Relaxed structures from a DFT study of an adatom of H on free-standing monolayer h-BN

They can include metastable forms and reference structures, such as a clean host or a free molecule. Learned potentials proposed many of the starting structures, and made any amorphous part.

A slab (B81HN81, charge +2, net moment 1 μB), relaxed in r2SCAN+rVV10:
163
Lattice="22.4948 0 0 -11.2474 19.4811 0 0 0 16" pbc="T T F"
N 11.248 3.608 7.144
N 13.747 3.608 7.14
B 12.497 4.33 7.134
B 14.996 4.329 7.147
N 9.998 5.772 7.143
N 12.497 5.772 7.127
N 14.996 5.772 7.137
B 11.249 6.493 7.134
B 13.746 6.493 7.131
B 16.245 6.495 7.148
N 11.248 7.936 7.14
N 13.747 7.936 7.138
N 16.246 7.937 7.147
B 12.497 8.657 7.148
B 14.998 8.657 7.149
B 9.999 0 7.193
B 12.497 0.001 7.167
B 14.995 0.001 7.186
B 17.488 0.002 7.248
N 7.501 1.444 7.243
N 9.999 1.443 7.18
N 12.497 1.443 7.155
N 14.996 1.443 7.173
N 17.494 1.444 7.231
B 8.752 2.167 7.2
B 11.249 2.165 7.157
B 13.745 2.164 7.154
B 16.242 2.167 7.19
N 6.251 3.609 7.242
N 8.749 3.608 7.181
N 16.245 3.608 7.171
N 18.743 3.609 7.229
B 7.503 4.331 7.199
B 9.999 4.329 7.154
B 17.492 4.331 7.187
B 19.989 4.334 7.244
N -2.5 5.772 7.211
N 5 5.772 7.222
N 7.499 5.773 7.178
N 17.495 5.773 7.168
B -3.75 6.495 7.179
B -1.252 6.494 7.215
B 1.25 6.495 7.237
B 3.751 6.494 7.223
B 6.25 6.494 7.19
B 8.749 6.495 7.156
N -3.749 7.936 7.165
N -1.25 7.936 7.186
N 1.25 7.934 7.2
N 3.749 7.936 7.193
N 6.249 7.937 7.174
N 8.748 7.937 7.154
B -5 8.657 7.157
B -2.5 8.659 7.17
B 0.001 8.657 7.184
B 2.499 8.657 7.187
B 4.999 8.659 7.178
B 7.5 8.658 7.165
B 9.997 8.656 7.153
N -4.999 10.101 7.167
N -2.5 10.101 7.165
N 0 10.1 7.167
N 2.5 10.1 7.17
N 4.999 10.101 7.171
N 7.499 10.101 7.172
N 9.998 10.1 7.174
N 12.497 10.1 7.174
N 14.997 10.1 7.171
B -6.248 10.821 7.183
B -3.748 10.822 7.172
B -1.251 10.822 7.165
B 1.25 10.823 7.165
B 3.75 10.822 7.17
B 6.248 10.822 7.178
B 8.748 10.821 7.187
B 11.248 10.818 7.192
B 13.746 10.818 7.191
N -6.249 12.265 7.216
N -3.75 12.266 7.19
N -1.25 12.266 7.169
N 1.25 12.266 7.162
N 3.75 12.266 7.172
N 6.25 12.266 7.194
N 8.749 12.265 7.218
N 11.248 12.263 7.235
N 13.747 12.263 7.234
B -4.999 12.985 7.221
B -2.5 12.988 7.187
B 0.001 12.987 7.167
B 2.499 12.987 7.168
B 4.999 12.988 7.19
B 7.499 12.985 7.222
B 9.996 12.979 7.25
B 14.998 12.979 7.249
N -2.501 14.431 7.205
N -0.001 14.431 7.173
N 2.5 14.431 7.173
N 5.001 14.431 7.205
B -3.748 15.151 7.242
B -1.251 15.152 7.191
B 1.25 15.153 7.172
B 3.75 15.152 7.191
B 6.247 15.151 7.24
N -1.25 16.595 7.197
N 1.25 16.595 7.174
N 3.75 16.595 7.195
B -2.498 17.318 7.227
B 0.001 17.316 7.181
B 2.499 17.316 7.18
B 4.997 17.318 7.222
N -2.499 18.76 7.225
N 0 18.76 7.177
N 2.499 18.76 7.174
N 4.998 18.76 7.217
B 7.506 0.003 7.258
B 19.976 0.008 7.348
N 5.003 1.445 7.332
N 19.992 1.445 7.321
B 6.258 2.17 7.271
B 18.736 2.17 7.259
B 21.228 2.177 7.347
N -1.252 3.609 7.296
N 1.25 3.604 7.348
N 3.752 3.609 7.305
B -0.003 4.333 7.3
B 2.503 4.333 7.305
B 5.005 4.334 7.255
N 0 5.77 7.251
N 2.5 5.77 7.256
B 12.497 12.976 7.263
N -7.498 14.427 7.302
N -5.001 14.431 7.257
N 7.501 14.431 7.256
N 9.998 14.427 7.301
N 12.497 14.426 7.325
B -6.247 15.147 7.305
B 8.746 15.147 7.303
N -3.751 16.596 7.261
N 6.25 16.596 7.255
N 8.751 16.597 7.347
B -4.993 17.317 7.309
B 7.493 17.317 7.302
N -4.996 18.761 7.308
N 7.496 18.761 7.299
B 5.019 0.008 7.357
N -0.005 1.445 7.443
N 2.504 1.445 7.446
B 1.25 2.178 7.422
B 3.766 2.177 7.355
B 11.245 15.131 7.35
B 13.749 15.131 7.351
N -8.749 16.59 7.446
N -6.252 16.597 7.352
N 11.248 16.59 7.443
B -7.487 17.31 7.425
B 9.986 17.31 7.421
N -7.494 18.763 7.448
N 9.993 18.763 7.443
B 2.562 0.036 7.536
B 22.432 0.036 7.534
B 12.497 17.244 7.535
N -9.998 18.759 7.841
H -9.999 18.758 8.873

A slab (B81HN81, charge +1), relaxed in r2SCAN+rVV10:
163
Lattice="22.4948 0 0 -11.2474 19.4811 0 0 0 16" pbc="T T F"
B 5.008 0.004 7.227
B 7.502 0.002 7.197
B 9.998 0.001 7.188
B 12.494 0.002 7.192
B 14.988 0.004 7.219
N 5.001 1.444 7.214
N 7.5 1.444 7.188
N 9.998 1.444 7.181
N 12.497 1.444 7.183
N 14.995 1.444 7.206
B 3.761 2.171 7.233
B 6.255 2.168 7.194
B 8.75 2.166 7.181
B 11.246 2.166 7.178
B 13.741 2.168 7.187
B 16.235 2.171 7.226
N 3.752 3.608 7.214
N 6.25 3.608 7.186
N 8.749 3.608 7.177
N 11.247 3.608 7.175
N 13.746 3.608 7.181
N 16.244 3.608 7.207
B 2.508 4.335 7.227
B 5.005 4.332 7.194
B 7.502 4.331 7.179
B 9.998 4.33 7.175
B 12.495 4.331 7.175
B 14.991 4.332 7.188
B 17.489 4.335 7.222
N -2.499 5.769 7.237
N 0.001 5.769 7.239
N 2.501 5.772 7.212
N 5.001 5.772 7.189
N 7.499 5.772 7.178
N 9.998 5.772 7.175
N 12.497 5.772 7.175
N 14.996 5.772 7.184
N 17.495 5.772 7.207
B -3.751 6.496 7.218
B -1.249 6.496 7.233
B 1.253 6.496 7.22
B 3.753 6.496 7.198
B 6.252 6.494 7.183
B 8.749 6.493 7.176
B 11.247 6.493 7.175
B 13.745 6.494 7.179
B 16.243 6.496 7.193
N -3.749 7.935 7.212
N -1.249 7.934 7.223
N 1.25 7.935 7.214
N 3.75 7.936 7.197
N 6.25 7.936 7.185
N 8.749 7.936 7.179
N 11.248 7.936 7.178
N 13.747 7.936 7.182
N 16.246 7.936 7.194
B -5 8.658 7.204
B -2.5 8.659 7.218
B 0.001 8.659 7.219
B 2.501 8.658 7.206
B 5.001 8.657 7.192
B 7.499 8.655 7.184
B 9.998 8.655 7.181
B 12.497 8.655 7.182
B 14.996 8.657 7.189
N -4.999 10.101 7.208
N -2.499 10.1 7.22
N 0.001 10.1 7.22
N 2.501 10.101 7.209
N 5 10.101 7.197
N 7.499 10.1 7.19
N 9.998 10.099 7.189
N 12.497 10.1 7.19
N 14.996 10.101 7.196
B -6.249 10.821 7.205
B -3.749 10.822 7.216
B -1.249 10.823 7.222
B 1.25 10.822 7.217
B 3.75 10.821 7.206
B 6.249 10.818 7.198
B 8.748 10.816 7.196
B 11.248 10.816 7.196
B 13.747 10.818 7.198
N -6.25 12.266 7.214
N -3.75 12.266 7.221
N -1.249 12.266 7.224
N 1.251 12.266 7.219
N 3.751 12.266 7.212
N 6.25 12.265 7.211
N 8.749 12.263 7.216
N 11.248 12.263 7.217
N 13.746 12.265 7.213
B -7.497 12.984 7.222
B -4.998 12.986 7.22
B -2.499 12.987 7.222
B 0 12.987 7.221
B 2.5 12.986 7.217
B 4.999 12.984 7.219
B 7.497 12.977 7.227
B 9.998 12.974 7.236
B 12.499 12.977 7.23
N -7.501 14.431 7.241
N -5 14.431 7.224
N -2.5 14.431 7.22
N 0.001 14.431 7.219
N 2.502 14.431 7.22
N 5.002 14.431 7.236
B -6.246 15.151 7.236
B -3.748 15.152 7.22
B -1.249 15.152 7.216
B 1.249 15.152 7.216
B 3.748 15.151 7.23
N -6.251 16.597 7.24
N -3.75 16.596 7.214
N -1.249 16.596 7.207
N 1.251 16.596 7.209
N 3.752 16.597 7.233
B -4.995 17.318 7.221
B -2.498 17.317 7.205
B -0.001 17.317 7.202
B 2.497 17.318 7.214
N -4.998 18.761 7.212
N -2.499 18.76 7.195
N 0 18.76 7.192
N 2.499 18.761 7.204
B 2.521 0.008 7.308
B 17.476 0.008 7.3
N 2.503 1.445 7.283
N 17.493 1.445 7.276
B 1.268 2.178 7.307
B 18.728 2.178 7.303
N -1.249 3.603 7.307
N 1.253 3.608 7.264
N 18.744 3.608 7.26
B -2.503 4.334 7.268
B 0.005 4.334 7.27
N 7.499 14.428 7.263
N 9.998 14.426 7.285
N 12.497 14.428 7.267
B -8.745 15.145 7.273
B 6.246 15.145 7.267
B 8.745 15.129 7.308
B 11.251 15.13 7.31
N -8.752 16.597 7.31
N 6.253 16.597 7.302
B -7.491 17.317 7.272
B 4.992 17.317 7.264
N -7.496 18.761 7.265
N 4.998 18.761 7.256
N 0.005 1.444 7.398
N 19.991 1.444 7.395
B -1.249 2.178 7.375
N 8.749 16.59 7.397
N 11.247 16.59 7.401
B -9.985 17.309 7.379
B 7.487 17.309 7.372
N -9.994 18.763 7.399
N 7.495 18.762 7.392
B 0.063 0.036 7.488
B 19.933 0.036 7.484
B 9.998 17.244 7.489
N 9.998 18.76 7.794
H 9.995 18.762 8.825

A slab (B81HN81, net moment 1 μB), relaxed in r2SCAN+rVV10:
163
Lattice="22.4948 0 0 -11.2474 19.4811 0 0 0 16" pbc="T T F"
B 0 0 6.717
B 2.5 0 6.723
B 4.999 0 6.728
B 7.499 0 6.723
B 9.998 0 6.715
B 12.497 0 6.709
B 14.997 0 6.706
B 17.496 0 6.708
B 19.995 0 6.711
N 0 1.444 6.714
N 2.5 1.443 6.727
N 4.999 1.443 6.73
N 7.498 1.443 6.724
N 9.998 1.443 6.715
N 12.497 1.443 6.708
N 14.997 1.443 6.706
N 17.496 1.443 6.709
N 19.996 1.443 6.713
B -1.25 2.165 6.715
B 1.25 2.165 6.722
B 3.749 2.165 6.73
B 6.249 2.165 6.727
B 8.748 2.165 6.719
B 11.248 2.165 6.711
B 13.747 2.165 6.707
B 16.246 2.165 6.707
B 18.746 2.165 6.711
N -1.25 3.608 6.717
N 1.25 3.608 6.724
N 3.749 3.608 6.729
N 6.249 3.608 6.726
N 8.748 3.608 6.718
N 11.248 3.608 6.711
N 13.747 3.608 6.707
N 16.246 3.608 6.707
N 18.746 3.608 6.711
B -2.499 4.329 6.714
B 0 4.329 6.72
B 2.5 4.329 6.727
B 4.999 4.329 6.727
B 7.498 4.329 6.722
B 9.998 4.329 6.714
B 12.497 4.329 6.708
B 14.997 4.329 6.707
B 17.496 4.329 6.709
N -2.499 5.772 6.714
N 0 5.772 6.72
N 2.5 5.772 6.725
N 4.999 5.772 6.725
N 7.498 5.772 6.72
N 9.998 5.772 6.713
N 12.497 5.772 6.708
N 14.997 5.772 6.707
N 17.496 5.772 6.709
B -3.749 6.494 6.711
B -1.25 6.494 6.716
B 1.25 6.494 6.721
B 3.749 6.494 6.724
B 6.249 6.494 6.721
B 8.748 6.494 6.716
B 11.248 6.494 6.711
B 13.747 6.494 6.708
B 16.246 6.494 6.708
N -3.749 7.937 6.711
N -1.25 7.937 6.715
N 1.25 7.937 6.719
N 3.749 7.937 6.72
N 6.249 7.937 6.718
N 8.748 7.937 6.714
N 11.248 7.937 6.71
N 13.747 7.937 6.709
N 16.246 7.937 6.709
B -4.999 8.658 6.71
B -2.499 8.658 6.713
B 0 8.658 6.716
B 2.5 8.658 6.718
B 4.999 8.658 6.718
B 7.498 8.658 6.715
B 9.998 8.658 6.712
B 12.497 8.658 6.71
B 14.997 8.658 6.709
N -4.999 10.101 6.712
N -2.499 10.101 6.713
N 0 10.101 6.714
N 2.5 10.101 6.715
N 4.999 10.101 6.714
N 7.498 10.101 6.713
N 9.998 10.101 6.712
N 12.497 10.101 6.711
N 14.997 10.101 6.711
B -6.248 10.823 6.712
B -3.749 10.823 6.713
B -1.25 10.823 6.713
B 1.25 10.823 6.713
B 3.749 10.823 6.713
B 6.249 10.823 6.713
B 8.748 10.823 6.712
B 11.248 10.823 6.712
B 13.747 10.823 6.712
N -6.248 12.266 6.715
N -3.749 12.266 6.714
N -1.25 12.266 6.712
N 1.25 12.266 6.711
N 3.749 12.266 6.71
N 6.249 12.266 6.71
N 8.748 12.266 6.711
N 11.248 12.266 6.713
N 13.747 12.266 6.714
B -7.498 12.987 6.716
B -4.999 12.987 6.715
B -2.499 12.987 6.713
B 0 12.987 6.711
B 2.5 12.987 6.71
B 4.999 12.987 6.71
B 7.498 12.987 6.71
B 9.998 12.987 6.713
B 12.497 12.987 6.715
N -7.498 14.43 6.719
N -4.999 14.43 6.718
N -2.499 14.43 6.714
N 0 14.43 6.711
N 2.5 14.43 6.708
N 4.999 14.43 6.708
N 7.498 14.43 6.71
N 9.998 14.43 6.713
N 12.497 14.43 6.717
B -8.748 15.152 6.719
B -6.248 15.152 6.72
B -3.749 15.152 6.717
B -1.25 15.152 6.713
B 1.25 15.152 6.709
B 3.749 15.152 6.707
B 6.249 15.152 6.708
B 8.748 15.152 6.711
B 11.248 15.152 6.716
N -8.748 16.595 6.721
N -6.248 16.595 6.723
N -3.749 16.595 6.719
N -1.25 16.595 6.713
N 1.25 16.595 6.708
N 3.749 16.595 6.706
N 6.249 16.595 6.708
N 8.748 16.595 6.711
N 11.248 16.595 6.716
B -9.997 17.316 6.718
B -7.498 17.317 6.724
B -4.999 17.317 6.723
B -2.499 17.317 6.717
B 0 17.317 6.711
B 2.5 17.317 6.707
B 4.999 17.317 6.707
B 7.498 17.317 6.709
B 9.998 17.316 6.713
N -9.997 18.759 6.715
N -7.498 18.76 6.726
N -4.999 18.76 6.725
N -2.499 18.76 6.718
N 0 18.76 6.711
N 2.5 18.76 6.707
N 4.999 18.76 6.707
N 7.498 18.76 6.709
N 9.998 18.759 6.71
H 0.063 0.02 9.294

A slab (B81HN81, net moment 1 μB), relaxed in r2SCAN+rVV10:
163
Lattice="22.4948 0 0 -11.2474 19.4811 0 0 0 16" pbc="T T F"
B 0.003 0.002 6.742
B 12.5 0.002 6.744
B 14.999 0.002 6.739
B 17.499 0.002 6.737
B 19.998 0.002 6.737
N 12.5 1.445 6.746
N 14.999 1.445 6.746
B 11.25 2.167 6.747
B 13.75 2.167 6.745
N 8.751 3.61 6.75
N 11.25 3.61 6.74
N 13.75 3.61 6.741
B 10 4.331 6.738
B 12.5 4.331 6.734
B 14.999 4.331 6.743
N 7.501 5.774 6.739
N 10 5.774 6.723
N 12.5 5.774 6.721
N 14.999 5.774 6.734
B 6.251 6.496 6.742
B 8.751 6.496 6.721
B 11.25 6.496 6.712
B 13.75 6.496 6.72
B 16.249 6.496 6.74
N 6.251 7.939 6.724
N 8.751 7.939 6.702
N 11.25 7.939 6.695
N 13.75 7.939 6.705
N 16.249 7.939 6.728
B -4.996 8.66 6.736
B 5.002 8.66 6.729
B 7.501 8.66 6.704
B 10 8.66 6.689
B 12.5 8.66 6.691
B 14.999 8.66 6.71
N -4.996 10.103 6.726
N -2.497 10.103 6.746
N 2.502 10.103 6.738
N 5.001 10.103 6.713
N 7.501 10.103 6.688
N 10 10.103 6.675
N 12.5 10.103 6.679
N 14.999 10.103 6.699
B -6.246 10.825 6.709
B -3.746 10.825 6.733
B -1.247 10.825 6.745
B 1.252 10.825 6.74
B 3.752 10.825 6.72
B 6.251 10.825 6.695
B 8.75 10.825 6.676
B 11.25 10.825 6.672
B 13.75 10.825 6.685
N -6.246 12.268 6.706
N -3.747 12.268 6.727
N -1.247 12.268 6.737
N 1.252 12.268 6.73
N 3.752 12.268 6.711
N 6.251 12.268 6.687
N 8.75 12.268 6.67
N 11.25 12.268 6.667
N 13.75 12.268 6.682
B -7.496 12.99 6.695
B -4.996 12.99 6.718
B -2.497 12.99 6.732
B 0.003 12.989 6.733
B 2.502 12.989 6.719
B 5.001 12.989 6.698
B 7.501 12.99 6.678
B 10 12.989 6.669
B 12.5 12.989 6.676
N -7.496 14.433 6.702
N -4.996 14.433 6.722
N -2.497 14.433 6.733
N 0.003 14.433 6.732
N 2.502 14.433 6.718
N 5.001 14.433 6.699
N 7.501 14.433 6.682
N 10 14.433 6.674
N 12.5 14.433 6.682
B -8.745 15.154 6.698
B -6.246 15.154 6.718
B -3.747 15.154 6.732
B -1.247 15.154 6.735
B 1.252 15.154 6.727
B 3.752 15.154 6.712
B 6.251 15.154 6.695
B 8.751 15.154 6.683
B 11.25 15.154 6.681
N -8.745 16.597 6.713
N -6.246 16.597 6.731
N -3.747 16.597 6.74
N -1.247 16.597 6.74
N 1.252 16.597 6.732
N 3.752 16.597 6.719
N 6.251 16.597 6.707
N 8.751 16.597 6.697
N 11.25 16.597 6.692
B -9.994 17.319 6.714
B -7.496 17.319 6.731
B -4.996 17.319 6.743
B -2.497 17.319 6.745
B 0.003 17.319 6.74
B 2.502 17.319 6.73
B 5.001 17.319 6.719
B 7.501 17.319 6.71
B 10 17.319 6.705
N -9.995 18.762 6.737
N -7.496 18.762 6.75
N 0.003 18.762 6.745
N 2.502 18.762 6.738
N 5.002 18.762 6.732
N 7.501 18.762 6.728
N 10 18.762 6.724
B 2.502 0.002 6.754
B 5.002 0.002 6.759
B 7.501 0.002 6.758
B 10 0.002 6.751
N 0.003 1.445 6.765
N 2.502 1.445 6.771
N 5.002 1.445 6.77
N 7.501 1.445 6.763
N 10 1.445 6.753
N 17.499 1.445 6.751
N 19.998 1.445 6.757
B -1.247 2.167 6.769
B 1.252 2.167 6.776
B 3.752 2.167 6.775
B 6.251 2.167 6.768
B 8.751 2.167 6.756
B 16.249 2.167 6.751
B 18.748 2.167 6.76
N -1.247 3.61 6.781
N 1.252 3.61 6.786
N 3.752 3.61 6.78
N 6.251 3.61 6.766
N 16.249 3.61 6.753
N 18.748 3.61 6.769
B -2.497 4.331 6.777
B 0.003 4.331 6.786
B 2.502 4.331 6.784
B 5.002 4.331 6.77
B 7.501 4.331 6.752
B 17.499 4.331 6.761
N -2.497 5.774 6.777
N 0.003 5.774 6.785
N 2.502 5.774 6.779
N 5.002 5.774 6.761
N 17.499 5.774 6.757
B -3.747 6.496 6.763
B -1.247 6.496 6.778
B 1.252 6.496 6.779
B 3.752 6.496 6.765
N -3.747 7.939 6.754
N -1.247 7.939 6.769
N 1.252 7.939 6.768
N 3.752 7.939 6.75
B -2.497 8.66 6.757
B 0.003 8.66 6.763
B 2.502 8.66 6.752
N 0.003 10.103 6.751
N -4.996 18.762 6.755
N -2.497 18.762 6.753
H 10.829 17.65 9.333

A slab (B81HN81, net moment 1 μB), relaxed in r2SCAN+rVV10:
163
Lattice="22.4948 0 0 -11.2474 19.4811 0 0 0 16" pbc="T T F"
B -0.001 -0.001 6.686
B 2.498 -0.001 6.7
B 4.998 -0.001 6.716
B 7.497 -0.001 6.733
B 9.996 -0.001 6.741
B 12.496 -0.001 6.733
B 14.995 -0.001 6.713
B 17.495 -0.001 6.692
B 19.994 -0.001 6.68
N -0.001 1.442 6.697
N 2.498 1.442 6.706
N 4.998 1.442 6.719
N 7.497 1.442 6.733
N 9.996 1.442 6.739
N 12.496 1.442 6.733
N 14.995 1.442 6.716
N 17.495 1.442 6.698
N 19.994 1.442 6.691
B -1.251 2.163 6.699
B 1.248 2.163 6.706
B 3.748 2.163 6.715
B 6.247 2.163 6.727
B 8.747 2.163 6.736
B 11.246 2.163 6.736
B 13.746 2.163 6.725
B 16.245 2.163 6.71
B 18.744 2.163 6.699
N -1.251 3.606 6.713
N 1.248 3.606 6.717
N 3.748 3.606 6.722
N 6.247 3.606 6.728
N 8.747 3.606 6.733
N 11.246 3.606 6.732
N 13.746 3.606 6.726
N 16.245 3.606 6.717
N 18.744 3.606 6.712
B -2.501 4.328 6.719
B -0.001 4.328 6.722
B 2.498 4.328 6.725
B 4.998 4.328 6.727
B 7.497 4.328 6.73
B 9.996 4.328 6.731
B 12.496 4.328 6.728
B 14.995 4.328 6.723
B 17.495 4.328 6.719
N -2.501 5.771 6.734
N -0.001 5.771 6.737
N 2.498 5.771 6.735
N 4.998 5.771 6.731
N 7.497 5.771 6.727
N 9.996 5.771 6.724
N 12.496 5.771 6.723
N 14.995 5.771 6.724
N 17.495 5.771 6.729
B -3.75 6.492 6.737
B -1.251 6.492 6.742
B 1.248 6.492 6.742
B 3.748 6.492 6.736
B 6.247 6.493 6.728
B 8.747 6.493 6.722
B 11.246 6.493 6.719
B 13.746 6.493 6.722
B 16.245 6.493 6.728
N -3.75 7.936 6.746
N 3.748 7.936 6.74
N 6.247 7.936 6.725
N 8.747 7.936 6.713
N 11.246 7.936 6.709
N 13.746 7.936 6.716
N 16.245 7.936 6.731
B -5 8.657 6.74
B 2.498 8.657 6.748
B 4.998 8.657 6.731
B 7.497 8.657 6.714
B 9.996 8.657 6.704
B 12.496 8.657 6.707
B 14.995 8.657 6.721
N -5 10.1 6.742
N 2.498 10.1 6.749
N 4.998 10.1 6.727
N 7.497 10.1 6.704
N 9.996 10.1 6.692
N 12.496 10.1 6.697
N 14.995 10.1 6.717
B -6.25 10.822 6.727
B 3.748 10.822 6.735
B 6.247 10.822 6.71
B 8.747 10.822 6.692
B 11.246 10.822 6.688
B 13.746 10.822 6.702
N -6.25 12.265 6.723
N -3.751 12.265 6.75
N 1.249 12.265 6.75
N 3.748 12.265 6.729
N 6.247 12.265 6.701
N 8.747 12.265 6.681
N 11.246 12.265 6.678
N 13.746 12.265 6.695
B -7.5 12.986 6.706
B -5 12.986 6.735
B 2.498 12.986 6.737
B 4.998 12.986 6.711
B 7.497 12.986 6.686
B 9.996 12.986 6.674
B 12.496 12.986 6.682
N -7.5 14.429 6.702
N -5 14.429 6.732
N -0.001 14.429 6.748
N 2.498 14.429 6.731
N 4.998 14.429 6.704
N 7.497 14.429 6.678
N 9.996 14.429 6.668
N 12.496 14.429 6.678
B -8.749 15.151 6.689
B -6.25 15.151 6.716
B -3.75 15.151 6.741
B -1.251 15.151 6.75
B 1.248 15.151 6.739
B 3.748 15.151 6.716
B 6.247 15.151 6.688
B 8.747 15.151 6.67
B 11.246 15.15 6.671
N -8.749 16.594 6.69
N -6.25 16.594 6.714
N -3.75 16.594 6.738
N -1.251 16.594 6.747
N 1.248 16.594 6.736
N 3.748 16.594 6.712
N 6.247 16.594 6.685
N 8.747 16.594 6.669
N 11.246 16.594 6.67
B -9.999 17.315 6.683
B -7.5 17.315 6.703
B -5 17.315 6.726
B -2.501 17.315 6.743
B -0.001 17.315 6.742
B 2.498 17.315 6.725
B 4.997 17.315 6.698
B 7.497 17.315 6.677
B 9.996 17.315 6.67
N -9.999 18.758 6.688
N -7.5 18.758 6.705
N -5 18.758 6.725
N -2.501 18.758 6.741
N -0.001 18.758 6.741
N 2.498 18.758 6.724
N 4.997 18.758 6.699
N 7.497 18.758 6.68
N 9.996 18.759 6.674
N -1.251 7.935 6.754
N 1.248 7.935 6.752
B -2.501 8.657 6.754
B -0.001 8.657 6.757
N -2.501 10.1 6.759
N -0.001 10.1 6.761
B -3.75 10.822 6.751
B -1.251 10.822 6.761
B 1.248 10.822 6.754
N -1.251 12.265 6.759
B -2.501 12.986 6.754
B -0.001 12.986 6.753
N -2.501 14.429 6.751
H 11.071 17.928 9.332

A slab (B81HN81, charge +1), relaxed in HSE06:
163
Lattice="22.4557 0 0 -11.2278 19.4472 0 0 0 16" pbc="T T F"
B 4.999 0.004 7.243
B 7.489 0.002 7.2
B 9.98 0.002 7.187
B 12.472 0.002 7.203
B 14.961 0.004 7.248
N 4.992 1.442 7.23
N 7.486 1.441 7.19
N 9.98 1.441 7.179
N 12.474 1.441 7.194
N 14.968 1.442 7.236
B 6.244 2.164 7.201
B 8.735 2.163 7.178
B 11.226 2.163 7.18
B 13.717 2.164 7.206
N 3.745 3.602 7.23
N 6.239 3.602 7.19
N 8.733 3.602 7.17
N 11.227 3.602 7.171
N 13.722 3.602 7.194
N 16.216 3.603 7.235
B 2.503 4.328 7.243
B 4.996 4.325 7.201
B 7.488 4.323 7.174
B 9.98 4.323 7.166
B 12.473 4.323 7.177
B 14.965 4.325 7.206
B 17.458 4.328 7.247
N 2.497 5.762 7.221
N 4.992 5.763 7.19
N 7.486 5.762 7.169
N 9.98 5.762 7.163
N 12.475 5.762 7.171
N 14.969 5.763 7.193
N 17.464 5.762 7.224
B -3.745 6.485 7.228
B -1.247 6.484 7.241
B 1.25 6.485 7.226
B 3.746 6.485 7.199
B 6.24 6.483 7.177
B 8.734 6.482 7.165
B 11.227 6.482 7.166
B 13.72 6.483 7.18
B 16.214 6.485 7.202
N -3.743 7.921 7.21
N -1.247 7.921 7.218
N 1.248 7.921 7.209
N 3.743 7.923 7.192
N 6.238 7.923 7.177
N 8.733 7.922 7.17
N 11.228 7.922 7.17
N 13.722 7.923 7.179
N 16.217 7.923 7.194
B -4.991 8.644 7.199
B -2.496 8.644 7.209
B 0.001 8.644 7.208
B 2.496 8.644 7.198
B 4.992 8.642 7.186
B 7.486 8.641 7.178
B 9.98 8.64 7.175
B 12.475 8.641 7.178
B 14.969 8.642 7.187
N -4.991 10.083 7.196
N -2.495 10.083 7.199
N 0 10.083 7.199
N 2.496 10.083 7.196
N 4.991 10.083 7.193
N 7.486 10.082 7.191
N 9.98 10.082 7.191
N 12.475 10.082 7.191
N 14.97 10.083 7.193
B -6.238 10.803 7.198
B -3.743 10.804 7.197
B -1.247 10.804 7.197
B 1.248 10.804 7.197
B 3.743 10.803 7.198
B 6.238 10.8 7.201
B 8.733 10.797 7.203
B 11.228 10.797 7.203
B 13.723 10.8 7.2
N -6.239 12.245 7.209
N -3.743 12.245 7.199
N -1.247 12.244 7.195
N 1.249 12.245 7.2
N 3.744 12.245 7.21
N 6.239 12.243 7.223
N 8.733 12.242 7.232
N 11.228 12.242 7.232
N 13.722 12.243 7.222
B -7.485 12.961 7.226
B -4.99 12.964 7.208
B -2.495 12.965 7.197
B 0 12.965 7.198
B 2.495 12.964 7.209
B 4.99 12.961 7.228
B 7.484 12.955 7.245
B 12.477 12.955 7.244
N -4.992 14.406 7.217
N -2.496 14.406 7.199
N 0.001 14.406 7.2
N 2.497 14.406 7.22
B -6.236 15.124 7.24
B -3.742 15.126 7.208
B -1.247 15.126 7.198
B 1.247 15.126 7.21
B 3.741 15.124 7.243
N -3.744 16.567 7.209
N -1.247 16.567 7.196
N 1.249 16.567 7.211
B -4.987 17.288 7.226
B -2.494 17.287 7.198
B -0.001 17.287 7.2
B 2.492 17.288 7.23
N -4.989 18.728 7.221
N -2.495 18.728 7.193
N 0 18.728 7.194
N 2.494 18.728 7.225
B 2.516 0.009 7.328
B 17.445 0.009 7.333
N 2.499 1.443 7.304
N 17.462 1.443 7.309
B 1.266 2.174 7.328
B 3.754 2.167 7.252
B 16.206 2.168 7.258
B 18.695 2.175 7.332
N -1.247 3.597 7.329
N 1.25 3.602 7.284
N 18.71 3.602 7.288
B -2.499 4.327 7.291
B 0.004 4.327 7.289
N -2.495 5.759 7.253
N 0 5.759 7.251
B 9.98 12.951 7.254
N -7.488 14.406 7.251
N 4.993 14.406 7.254
N 7.486 14.403 7.287
N 9.98 14.401 7.305
N 12.475 14.403 7.285
B -8.73 15.119 7.288
B 6.235 15.119 7.291
B 8.73 15.103 7.33
B 11.231 15.103 7.329
N -8.736 16.568 7.327
N -6.24 16.568 7.25
N 3.745 16.568 7.255
N 6.242 16.568 7.331
B -7.478 17.287 7.288
B 4.983 17.287 7.292
N -7.483 18.729 7.284
N 4.988 18.729 7.289
N 0.005 1.442 7.416
N 19.956 1.442 7.419
B -1.247 2.175 7.396
N 8.734 16.561 7.417
N 11.227 16.561 7.416
B -9.968 17.279 7.394
B 7.473 17.279 7.397
N -9.976 18.73 7.416
N 7.482 18.73 7.42
B 0.062 0.036 7.503
B 19.899 0.036 7.506
B 9.98 17.215 7.503
N 9.981 18.727 7.808
H 9.982 18.725 8.837
